Relaxed surfaces of FeMnF5 (P21/c)

Miller indices refer to the conventional cell with roughly a = 5.4 Å, b = 9.8 Å, c = 7.5 Å, beta = 110.4°. A slab's termination, or an adsorbate's site, needn't be the most stable one. Unless it was free, the lattice is the bulk crystal's, which may come from another functional.

A (10-4) slab (120 F, 24 Fe and 24 Mn atoms), relaxed in r2SCAN+U with the first 56 atoms held:
168
Lattice="9.8765 0 0 0 19.6636 0 0 0 24.228" pbc="T T F"
F 3.892 0.802 10.852
F 5.856 6.805 10.858
F 6.1 9.415 10.936
F 1.046 10.634 10.852
F 8.958 16.637 10.858
F 8.714 19.247 10.936
F 3.504 3.555 10.954
F 1.434 13.387 10.954
Fe 2.423 2.027 11.193
F 7.974 3.234 11.191
Mn 9.729 4.833 11.2
Mn 4.791 5.104 11.172
F 3.035 6.704 11.181
Fe 7.361 7.91 11.179
Fe 2.515 11.859 11.193
F 6.841 13.065 11.191
Mn 5.086 14.665 11.2
Mn 0.147 14.936 11.172
F 1.903 16.535 11.181
Fe 7.453 17.742 11.179
F 1.162 0.522 11.436
F 8.442 6.382 11.418
F 3.776 10.354 11.436
F 6.373 16.214 11.418
F 0.918 3.132 11.514
F 8.83 9.135 11.521
F 4.02 12.964 11.514
F 5.984 18.967 11.521
F 5.856 1.915 12.714
F 1.046 5.744 12.707
F 8.958 11.747 12.714
F 3.892 15.576 12.707
F 6.1 4.525 12.792
F 1.434 8.497 12.81
F 8.714 14.357 12.792
F 3.504 18.329 12.81
Mn 4.791 0.214 13.028
F 3.035 1.814 13.037
Fe 7.361 3.02 13.035
Fe 2.515 6.969 13.049
F 6.841 8.176 13.047
Mn 0.147 10.046 13.028
F 1.903 11.646 13.037
Fe 7.453 12.852 13.035
Fe 2.423 16.801 13.049
F 7.974 18.008 13.047
Mn 5.086 9.775 13.056
Mn 9.729 19.607 13.056
F 8.442 1.492 13.274
F 3.776 5.464 13.292
F 6.373 11.324 13.274
F 1.162 15.296 13.292
F 8.83 4.245 13.376
F 4.02 8.074 13.37
F 5.984 14.077 13.376
F 0.918 17.906 13.37
F 8.805 6.497 6.914
F 6.009 16.329 6.915
F 1.139 3.537 7.062
F 3.755 3.46 7.094
F 1.184 13.292 7.096
F 3.799 13.368 7.062
F 1.179 0.808 7.186
F 6.214 6.396 7.19
F 3.76 10.64 7.186
F 8.6 16.228 7.191
F 8.795 9.147 7.426
F 6.02 18.98 7.425
Fe 2.396 2.151 7.51
F 6.879 3.404 7.487
F 1.884 6.517 7.499
Fe 7.514 7.784 7.504
Fe 2.543 11.982 7.509
F 7.936 13.236 7.487
F 3.053 16.349 7.499
Fe 7.301 17.617 7.505
Mn 5.252 4.683 7.74
Mn 0.282 5.23 7.735
Mn 9.562 14.516 7.74
Mn 4.655 15.062 7.736
F 6.108 8.997 7.779
F 8.706 18.83 7.779
F 3.816 0.967 7.886
F 1.123 10.797 7.884
F 9.006 1.889 8.943
F 5.808 11.721 8.944
F 3.958 5.671 9.024
F 0.98 15.503 9.024
F 8.746 4.533 9.141
F 3.573 8.438 9.07
F 6.068 14.365 9.141
F 1.365 18.27 9.07
Mn 0.069 0.127 9.159
Fe 7.497 2.968 9.25
Mn 4.87 9.958 9.159
Fe 7.318 12.799 9.25
F 1.874 2.085 9.329
Fe 2.466 6.938 9.27
F 7.937 7.748 9.338
Mn 9.784 9.787 9.258
F 3.064 11.917 9.329
Fe 2.472 16.77 9.27
F 6.877 17.582 9.339
Mn 5.031 19.618 9.259
F 6.411 1.446 9.498
F 8.404 11.277 9.498
F 0.944 8.05 9.554
F 3.994 17.882 9.554
F 5.991 4.178 9.705
F 1.234 5.396 9.674
F 8.823 14.01 9.705
F 3.704 15.229 9.674
F 1.054 0.869 14.523
F 3.885 10.701 14.523
F 8.643 9.483 14.554
F 6.172 19.314 14.554
F 1.472 3.602 14.73
F 8.933 6.83 14.674
F 3.466 13.434 14.73
F 5.882 16.661 14.674
F 6.812 2.962 14.899
F 1.94 7.131 14.89
F 8.003 12.794 14.899
F 2.999 16.961 14.889
Fe 2.559 2.08 14.978
Mn 0.093 5.093 14.97
Fe 7.41 7.941 14.958
Fe 2.38 11.912 14.978
Mn 4.845 14.924 14.969
Fe 7.405 17.773 14.958
F 3.809 0.514 15.087
Mn 5.007 4.922 15.069
F 1.13 10.346 15.087
Mn 9.807 14.752 15.069
F 6.303 6.442 15.158
F 5.918 9.208 15.204
F 8.512 16.273 15.158
F 8.897 19.04 15.204
F 4.068 3.158 15.284
F 0.87 12.99 15.285
F 8.754 4.082 16.344
F 6.06 13.913 16.342
F 3.768 5.882 16.449
F 1.17 15.713 16.449
Mn 0.314 0.364 16.488
Mn 9.594 9.649 16.493
Mn 4.624 10.196 16.488
Mn 5.221 19.481 16.492
F 1.941 1.643 16.741
Fe 7.334 2.898 16.719
Fe 2.363 7.095 16.724
F 7.992 8.362 16.729
F 2.998 11.475 16.741
Fe 7.48 12.729 16.718
Fe 2.576 16.926 16.723
F 6.823 18.194 16.729
F 1.082 5.732 16.802
F 3.857 15.563 16.803
F 6.117 4.239 17.042
F 3.663 8.483 17.038
F 8.697 14.071 17.042
F 1.277 18.314 17.037
F 8.693 1.588 17.132
F 6.122 11.419 17.134
F 6.077 1.511 17.166
F 8.737 11.342 17.166
F 1.071 8.383 17.314
F 3.868 18.214 17.313

A (100) slab (80 F, 16 Fe and 16 Mn atoms), relaxed in r2SCAN+U:
112
Lattice="7.4241 0 0 0 9.8765 0 0 0 34.2129" pbc="T T F"
F 5.719 1.536 7.709
F 2.006 3.405 7.71
F 3 0.764 8.158
F 6.711 4.177 8.16
F 0.362 6.765 8.642
F 4.072 8.052 8.643
Mn 4.853 0.004 8.655
Mn 1.14 4.936 8.657
F 0.411 1.916 9.247
Fe 2.34 2.221 9.162
Fe 6.052 2.718 9.163
F 4.123 3.024 9.247
F 2.904 5.845 9.273
F 6.616 8.971 9.272
Fe 3.653 7.237 10.278
Fe 7.365 7.58 10.277
F 5.503 1.185 10.428
F 1.791 3.753 10.43
F 5.583 6.674 10.502
F 1.871 8.143 10.503
F 2.512 1.122 10.694
F 6.224 3.816 10.695
F 0.497 6.005 11.281
F 4.209 8.811 11.283
F 3.517 6.086 11.845
F 7.228 8.731 11.844
Mn 5.603 5.063 12.123
Mn 1.889 9.755 12.124
Mn 5.594 0.221 12.278
Mn 1.882 4.72 12.278
F 0.301 1.233 12.63
F 4.016 3.708 12.631
F 3.56 0.956 13.048
F 7.271 3.985 13.049
F 5.961 6.398 13.589
F 2.249 8.421 13.59
F 5.698 1.957 13.932
F 1.986 2.983 13.927
F 1.684 5.839 14
F 5.396 8.979 14
Fe 0.137 2.439 14.192
Fe 3.849 2.502 14.192
Fe 2.015 7.334 15.114
Fe 5.727 7.484 15.114
F 0.512 0.898 15.228
F 4.222 4.043 15.229
F 3.893 6.84 15.355
F 0.181 7.978 15.356
F 3.661 1.481 15.762
F 7.377 3.46 15.763
F 6.095 5.993 16.335
F 2.383 8.823 16.336
F 1.786 6.088 16.624
F 5.497 8.729 16.624
Mn 3.955 5.078 16.956
Mn 0.243 9.74 16.955
Mn 3.887 0.139 17.257
Mn 0.176 4.802 17.258
F 6.056 1.15 17.589
F 2.345 3.791 17.589
F 1.747 1.055 17.878
F 5.459 3.885 17.877
F 0.465 8.398 18.45
F 4.181 6.419 18.451
F 3.949 1.902 18.858
F 0.237 3.039 18.857
F 7.33 5.836 18.984
F 3.621 8.981 18.984
Fe 5.827 2.396 19.099
Fe 2.115 2.545 19.099
Fe 0.281 7.377 20.021
Fe 3.993 7.44 20.021
F 6.158 0.901 20.213
F 2.446 4.04 20.213
F 2.144 6.895 20.281
F 5.856 7.921 20.286
F 1.881 1.459 20.624
F 5.593 3.482 20.623
F 4.282 5.894 21.165
F 0.571 8.923 21.164
F 0.117 6.171 21.583
F 3.826 8.646 21.582
Mn 2.249 5.159 21.935
Mn 5.96 9.658 21.935
Mn 2.239 0.125 22.09
Mn 5.953 4.817 22.089
F 4.326 1.147 22.368
F 0.614 3.793 22.369
F 7.346 1.067 22.932
F 3.634 3.873 22.929
F 5.33 6.06 23.519
F 1.618 8.755 23.518
F 2.259 1.736 23.711
F 5.971 3.205 23.71
F 2.339 6.124 23.784
F 6.051 8.692 23.783
Fe 4.19 2.299 23.935
Fe 0.477 2.642 23.936
F 4.938 0.907 24.94
F 1.226 4.033 24.941
F 0.007 6.854 24.966
Fe 1.79 7.657 25.05
F 3.719 7.962 24.966
Fe 5.502 7.159 25.051
F 0.056 1.827 25.571
F 3.77 3.114 25.57
Mn 2.989 4.942 25.558
Mn 6.702 9.874 25.555
F 4.843 5.702 26.055
F 1.132 9.115 26.053
F 2.123 6.474 26.504
F 5.836 8.343 26.503
